Relaxed structures from a DFT study of CH3N(CH2)NH2 adsorbed on Cu(111)

They can include metastable forms and reference structures, such as a clean host or a free molecule. Learned potentials proposed many of the starting structures, and made any amorphous part.

A slab (C2Cu64H7N2), relaxed in rev-vdW-DF2 with the first 32 atoms held:
75
Lattice="10.2041 0 0 -5.102 8.837 0 0 0 22.5" pbc="T T F"
Cu 1.276 0.736 6
Cu 3.826 0.736 6
Cu 6.378 0.736 6
Cu 8.929 0.736 6
Cu 0 2.946 6
Cu 2.551 2.946 6
Cu 5.102 2.946 6
Cu 7.653 2.946 6
Cu -1.276 5.155 6
Cu 1.275 5.155 6
Cu 3.826 5.155 6
Cu 6.378 5.155 6
Cu -2.551 7.364 6
Cu 0 7.364 6
Cu 2.551 7.364 6
Cu 5.102 7.364 6
Cu 0 0 8.083
Cu 2.551 0 8.083
Cu 5.102 0 8.083
Cu 7.653 0 8.083
Cu -1.276 2.209 8.083
Cu 1.275 2.209 8.083
Cu 3.826 2.209 8.083
Cu 6.378 2.209 8.083
Cu -2.551 4.418 8.083
Cu 0 4.418 8.083
Cu 2.551 4.418 8.083
Cu 5.102 4.418 8.083
Cu -3.827 6.628 8.083
Cu -1.276 6.628 8.083
Cu 1.276 6.628 8.083
Cu 3.826 6.628 8.083
Cu 7.619 1.5 10.132
Cu -1.308 3.701 10.135
Cu 1.246 3.697 10.145
Cu 3.795 3.691 10.146
Cu 6.351 3.699 10.139
Cu -0.032 5.912 10.146
Cu 2.52 5.907 10.149
Cu 5.072 5.897 10.13
Cu 1.242 8.126 10.136
Cu 3.794 8.125 10.126
Cu -0.008 1.485 10.167
Cu 2.527 1.47 10.201
Cu 5.053 1.487 10.158
Cu -2.584 5.931 10.176
Cu -3.843 8.128 10.188
Cu -1.322 8.124 10.179
Cu 5.007 7.344 12.138
Cu 6.375 0.77 12.187
Cu 8.863 0.758 12.18
Cu -0.049 2.994 12.203
Cu 2.518 2.996 12.194
Cu 5.079 2.99 12.197
Cu 7.619 2.974 12.209
Cu -1.303 5.16 12.203
Cu 1.24 5.177 12.219
Cu 3.781 5.17 12.219
Cu 6.324 5.159 12.205
Cu 0 7.366 12.171
Cu 2.514 7.385 12.213
Cu 1.192 0.803 12.283
Cu 3.87 0.777 12.306
Cu -2.606 7.323 12.291
C 3.734 0.092 14.187
N 1.379 0.181 14.279
N -2.594 8.106 14.288
H -0.526 8.293 14.498
H -4.572 8.475 14.483
H 3.682 0.948 14.892
H 1.5 0.89 15.026
H -1.781 6.533 15.4
H -3.56 6.641 15.457
C -2.629 7.228 15.468
H -2.554 7.818 16.401

A slab (C2Cu64H7N2), relaxed in rev-vdW-DF2 with the first 32 atoms held:
75
Lattice="10.2041 0 0 -5.102 8.837 0 0 0 22.5" pbc="T T F"
Cu 1.276 0.736 6
Cu 3.826 0.736 6
Cu 6.378 0.736 6
Cu 8.929 0.736 6
Cu 0 2.946 6
Cu 2.551 2.946 6
Cu 5.102 2.946 6
Cu 7.653 2.946 6
Cu -1.276 5.155 6
Cu 1.275 5.155 6
Cu 3.826 5.155 6
Cu 6.378 5.155 6
Cu -2.551 7.364 6
Cu 0 7.364 6
Cu 2.551 7.364 6
Cu 5.102 7.364 6
Cu 0 0 8.083
Cu 2.551 0 8.083
Cu 5.102 0 8.083
Cu 7.653 0 8.083
Cu -1.276 2.209 8.083
Cu 1.275 2.209 8.083
Cu 3.826 2.209 8.083
Cu 6.378 2.209 8.083
Cu -2.551 4.418 8.083
Cu 0 4.418 8.083
Cu 2.551 4.418 8.083
Cu 5.102 4.418 8.083
Cu -3.827 6.628 8.083
Cu -1.276 6.628 8.083
Cu 1.276 6.628 8.083
Cu 3.826 6.628 8.083
Cu 2.52 1.491 10.14
Cu -1.311 3.696 10.145
Cu 1.244 3.694 10.143
Cu 3.798 3.7 10.142
Cu 6.344 3.694 10.142
Cu -2.584 5.907 10.143
Cu -0.031 5.911 10.148
Cu 2.522 5.91 10.139
Cu -1.307 8.121 10.139
Cu 1.247 8.122 10.137
Cu -0.052 1.484 10.162
Cu 5.075 1.49 10.151
Cu 7.641 1.477 10.172
Cu 5.065 5.931 10.175
Cu -3.876 8.107 10.165
Cu 3.811 8.134 10.211
Cu 1.256 0.771 12.16
Cu 3.787 0.755 12.215
Cu 6.326 0.754 12.203
Cu -0.035 2.988 12.185
Cu 2.512 2.965 12.211
Cu 5.062 2.964 12.214
Cu 7.608 2.981 12.203
Cu -1.312 5.177 12.217
Cu 1.231 5.169 12.207
Cu 3.776 5.152 12.193
Cu 6.351 5.155 12.197
Cu -2.565 7.379 12.185
Cu -0.045 7.383 12.208
Cu 2.481 7.368 12.169
Cu 5.073 7.352 12.336
Cu 8.87 0.788 12.409
H 2.498 7.285 14.261
C 9.089 0.813 14.483
N 5.15 7.582 14.484
H -0.208 1.411 14.647
H -4.16 8.064 14.64
H 8.224 1.331 14.911
H 5.208 6.685 14.983
N 4.121 8.373 15.107
C 2.916 7.602 15.26
H 3.111 6.694 15.848
H 2.159 8.214 15.764

A slab (C2Cu64H7N2), relaxed in rev-vdW-DF2 with the first 32 atoms held:
75
Lattice="10.2041 0 0 -5.102 8.837 0 0 0 22.5" pbc="T T F"
Cu 1.276 0.736 6
Cu 3.826 0.736 6
Cu 6.378 0.736 6
Cu 8.929 0.736 6
Cu 0 2.946 6
Cu 2.551 2.946 6
Cu 5.102 2.946 6
Cu 7.653 2.946 6
Cu -1.276 5.155 6
Cu 1.275 5.155 6
Cu 3.826 5.155 6
Cu 6.378 5.155 6
Cu -2.551 7.364 6
Cu 0 7.364 6
Cu 2.551 7.364 6
Cu 5.102 7.364 6
Cu 0 0 8.083
Cu 2.551 0 8.083
Cu 5.102 0 8.083
Cu 7.653 0 8.083
Cu -1.276 2.209 8.083
Cu 1.275 2.209 8.083
Cu 3.826 2.209 8.083
Cu 6.378 2.209 8.083
Cu -2.551 4.418 8.083
Cu 0 4.418 8.083
Cu 2.551 4.418 8.083
Cu 5.102 4.418 8.083
Cu -3.827 6.628 8.083
Cu -1.276 6.628 8.083
Cu 1.276 6.628 8.083
Cu 3.826 6.628 8.083
Cu -0.034 1.485 10.14
Cu 2.516 1.49 10.14
Cu 5.074 1.491 10.145
Cu 7.628 1.485 10.135
Cu 1.242 3.699 10.137
Cu 3.796 3.705 10.149
Cu 6.349 3.696 10.136
Cu 2.521 5.912 10.139
Cu 5.07 5.917 10.132
Cu -1.312 8.122 10.143
Cu 3.797 8.118 10.144
Cu -1.31 3.725 10.174
Cu -2.565 5.915 10.192
Cu -0.052 5.908 10.177
Cu -3.828 8.101 10.179
Cu 1.229 8.113 10.164
Cu 8.891 0.748 12.211
Cu 1.231 0.768 12.206
Cu 3.783 0.81 12.177
Cu 6.343 0.768 12.205
Cu -0.027 2.941 12.195
Cu 7.597 2.936 12.182
Cu 2.51 2.975 12.212
Cu 5.058 2.972 12.215
Cu 1.263 5.17 12.173
Cu 3.782 5.184 12.217
Cu 6.291 5.162 12.151
Cu -0.051 7.424 12.215
Cu 2.51 7.386 12.207
Cu 5.067 7.383 12.206
Cu -1.305 5.103 12.33
Cu -2.552 7.414 12.33
C -1.526 7.055 14.104
H -0.529 7.472 14.339
N -1.488 5.597 14.351
H 6.71 5.641 14.459
H 7.371 4.191 14.832
H 0.562 5.505 14.809
H -2.23 7.551 14.795
N -2.731 5.202 15.004
C -0.393 5.194 15.257
H -0.394 4.1 15.353
H -0.533 5.662 16.246

A slab (C2Cu64H7N2), relaxed in rev-vdW-DF2 with the first 32 atoms held:
75
Lattice="10.2041 0 0 -5.102 8.837 0 0 0 22.5" pbc="T T F"
Cu 1.276 0.736 6
Cu 3.826 0.736 6
Cu 6.378 0.736 6
Cu 8.929 0.736 6
Cu 0 2.946 6
Cu 2.551 2.946 6
Cu 5.102 2.946 6
Cu 7.653 2.946 6
Cu -1.276 5.155 6
Cu 1.275 5.155 6
Cu 3.826 5.155 6
Cu 6.378 5.155 6
Cu -2.551 7.364 6
Cu 0 7.364 6
Cu 2.551 7.364 6
Cu 5.102 7.364 6
Cu 0 0 8.083
Cu 2.551 0 8.083
Cu 5.102 0 8.083
Cu 7.653 0 8.083
Cu -1.276 2.209 8.083
Cu 1.275 2.209 8.083
Cu 3.826 2.209 8.083
Cu 6.378 2.209 8.083
Cu -2.551 4.418 8.083
Cu 0 4.418 8.083
Cu 2.551 4.418 8.083
Cu 5.102 4.418 8.083
Cu -3.827 6.628 8.083
Cu -1.276 6.628 8.083
Cu 1.276 6.628 8.083
Cu 3.826 6.628 8.083
Cu -0.03 1.491 10.136
Cu 2.522 1.488 10.145
Cu 7.625 1.491 10.142
Cu 3.797 3.697 10.148
Cu 6.342 3.692 10.143
Cu 2.514 5.912 10.143
Cu 5.071 5.913 10.134
Cu -3.858 8.123 10.129
Cu 3.793 8.122 10.136
Cu 5.07 1.483 10.152
Cu -1.31 3.717 10.175
Cu 1.244 3.716 10.16
Cu -2.567 5.897 10.17
Cu -0.051 5.904 10.179
Cu -1.278 8.1 10.173
Cu 1.231 8.11 10.164
Cu 1.238 0.762 12.211
Cu 3.791 0.752 12.208
Cu 6.344 0.766 12.201
Cu 8.896 0.763 12.207
Cu -0.029 2.941 12.18
Cu 7.593 2.946 12.202
Cu 2.517 2.966 12.21
Cu 5.055 2.959 12.219
Cu 1.26 5.187 12.211
Cu 3.796 5.175 12.204
Cu 6.302 5.165 12.184
Cu -2.622 7.416 12.153
Cu 2.556 7.407 12.184
Cu 5.066 7.388 12.2
Cu -1.364 5.132 12.322
Cu 0.015 7.363 12.338
C 0.156 6.322 14.119
H 1.018 5.667 14.34
N -1.079 5.544 14.355
H -2.055 7.298 14.449
H -0.124 3.734 14.836
H -2.981 5.994 14.806
H 0.227 7.17 14.824
N -2.06 6.416 14.991
C -0.883 4.401 15.269
H -1.828 3.845 15.353
H -0.568 4.762 16.262
